Relaxed point defects in CdInF3 (P4/nmm)

Each is one defect in a periodic cell, named by the atoms that it adds and removes. Nearby atoms may have rearranged, and its site needn't be the most stable one. Unless it was free, the lattice is the bulk crystal's, which may come from another functional.

Na in place of one Cd atom (Cd31F96In32Na, charge -1), relaxed in r2SCAN+rVV10:
160
Lattice="7.6481 7.6481 -10.3461 7.6481 -7.6481 -10.3461 -7.6481 7.6481 -10.3461" pbc="T T T"
F 8.605 6.656 -28.3
F 6.658 8.602 -28.3
In 6.72 6.717 -26.945
In 4.774 4.777 -24.818
In 8.605 4.786 -24.825
In 4.782 8.606 -24.825
F 4.771 2.861 -23.386
F 8.603 2.865 -23.385
F 2.857 4.774 -23.385
F 6.685 4.779 -23.391
F 4.776 6.689 -23.39
F 8.603 6.692 -23.388
F 2.862 8.606 -23.384
F 6.688 8.605 -23.39
Cd 2.85 2.851 -22.007
Cd 6.689 2.869 -22.032
Cd 10.519 2.869 -22.031
Cd 2.867 6.69 -22.031
Cd 6.692 6.694 -22.037
Cd 2.867 10.52 -22.031
F 2.915 0.957 -20.725
F 6.693 0.956 -20.696
F 10.517 0.956 -20.695
F 14.294 0.957 -20.724
F 0.956 2.914 -20.726
F 4.801 2.891 -20.69
F 8.604 2.869 -20.692
F 2.891 4.801 -20.691
F 6.703 4.79 -20.695
F 0.956 6.692 -20.695
F 4.789 6.703 -20.694
F 2.869 8.605 -20.692
F 0.956 10.518 -20.694
F 0.956 14.296 -20.723
Na 0.955 0.958 -19.376
Cd 4.751 0.956 -19.365
Cd 8.606 0.956 -19.357
Cd 12.459 0.956 -19.363
Cd 0.958 4.749 -19.365
Cd 4.788 4.787 -19.356
Cd 8.606 4.781 -19.354
Cd 0.958 8.605 -19.357
Cd 4.781 8.604 -19.354
Cd 0.957 12.46 -19.364
F 4.79 -0.97 -17.998
F 8.606 -0.954 -17.997
F 12.422 -0.97 -17.997
F 2.906 0.954 -17.956
F 6.687 0.956 -18.002
F 10.525 0.956 -18.002
F 0.958 2.9 -17.958
F 4.789 2.881 -17.997
F 8.606 2.866 -17.996
F -0.966 4.786 -17.998
F 2.882 4.786 -17.998
F 6.7 4.783 -17.996
F 0.958 6.685 -18.002
F 4.784 6.697 -17.996
F -0.951 8.604 -17.997
F 2.867 8.604 -17.997
F 0.958 10.523 -18.002
F 4.784 10.51 -17.995
F -0.967 12.42 -17.998
In 6.681 -0.953 -16.573
In 10.528 -0.953 -16.572
In 2.841 -0.929 -16.601
In -0.926 2.84 -16.601
In 2.84 2.84 -16.601
In 6.682 2.864 -16.572
In 10.528 2.864 -16.571
In -0.949 6.681 -16.573
In 2.863 6.68 -16.573
In 6.693 6.694 -16.566
In -0.95 10.527 -16.572
In 2.863 10.528 -16.572
In 4.786 -2.871 -14.471
In 8.604 -2.871 -14.469
In 0.957 0.957 -14.48
In 4.779 0.957 -14.479
In 8.604 0.957 -14.469
In -2.874 4.785 -14.472
In 0.957 4.777 -14.48
In 4.786 4.785 -14.472
In 8.604 4.786 -14.469
In -2.875 8.605 -14.47
In 0.956 8.605 -14.471
In 4.786 8.605 -14.47
F 8.602 -4.789 -13.084
F -4.792 8.605 -13.084
F 4.786 -4.787 -13.039
F 2.873 -2.869 -13.044
F 6.7 -2.874 -13.038
F 4.782 -0.959 -13.043
F 8.602 -0.956 -13.046
F 2.87 0.957 -13.044
F 6.696 0.958 -13.038
F -2.872 2.875 -13.044
F 0.955 2.872 -13.043
F 4.782 2.875 -13.044
F 8.603 2.872 -13.045
F -4.79 4.789 -13.039
F -0.962 4.784 -13.045
F 2.872 4.784 -13.045
F 6.7 4.789 -13.039
F -2.876 6.702 -13.04
F 0.955 6.698 -13.039
F 4.786 6.702 -13.04
F -0.959 8.605 -13.047
F 2.869 8.605 -13.047
Cd 6.709 -4.797 -11.66
Cd 2.867 -0.954 -11.691
Cd 6.691 -0.958 -11.684
Cd -0.956 2.868 -11.692
Cd 2.867 2.868 -11.692
Cd 6.691 2.872 -11.684
Cd -4.798 6.711 -11.66
Cd -0.959 6.693 -11.685
Cd 2.87 6.693 -11.685
Cd 6.709 6.71 -11.659
F 4.759 -4.757 -10.343
F 2.858 -2.858 -10.349
F 6.67 -2.847 -10.344
F 0.956 -0.952 -10.347
F 4.771 -0.945 -10.347
F -0.952 0.957 -10.349
F 2.865 0.957 -10.349
F 6.692 0.957 -10.345
F -2.859 2.858 -10.348
F 0.956 2.864 -10.348
F 4.771 2.858 -10.348
F -4.758 4.76 -10.344
F -0.945 4.771 -10.349
F 2.858 4.771 -10.349
F 6.67 4.761 -10.344
F -2.847 6.67 -10.344
F 0.956 6.691 -10.345
F 4.76 6.67 -10.343
Cd 4.774 -2.862 -9.009
Cd 0.957 0.956 -9.009
Cd 4.78 0.956 -9.008
Cd -2.86 4.773 -9.01
Cd 0.957 4.778 -9.008
Cd 4.774 4.773 -9.009
F 4.774 -4.767 -7.65
F 0.958 -0.954 -7.652
F -0.953 0.955 -7.654
F 2.868 0.955 -7.654
F 0.958 2.865 -7.652
F -4.765 4.773 -7.652
F -0.948 4.775 -7.65
F 2.865 -2.865 -7.65
F 4.78 -0.951 -7.649
F 4.779 2.862 -7.649
F 2.864 4.775 -7.65
In 2.868 -0.954 -6.219
In -0.956 2.866 -6.219
In 2.868 2.865 -6.219
In 0.955 0.956 -4.148
F 0.954 -0.945 -2.736
F -0.948 0.957 -2.737
